Relaxed structures from a DFT study of gaseous B(SiH3); name: (silyl)boron

They can include metastable forms and fragments. An ion may have rearranged or come apart. Learned potentials proposed many of the starting structures.

The cation of B(SiH3) (1 B, 3 H and 1 Si atoms, charge +1, doublet), relaxed in ωB97X-D3(BJ):
5
pbc="F F F"
B 0.732 -1.695 0.068
Si -0.11 0.255 -0.011
H -0.01 0.621 1.414
H 0.836 0.898 -0.941
H -1.449 -0.078 -0.531

The anion of B(SiH3) (1 B, 3 H and 1 Si atoms, charge -1, doublet), relaxed in ωB97X-D3(BJ):
5
pbc="F F F"
B 0.715 -1.913 0.032
Si 0.05 0.037 0.022
H -0.087 0.83 1.31
H 0.691 1.083 -0.873
H -1.369 -0.037 -0.492
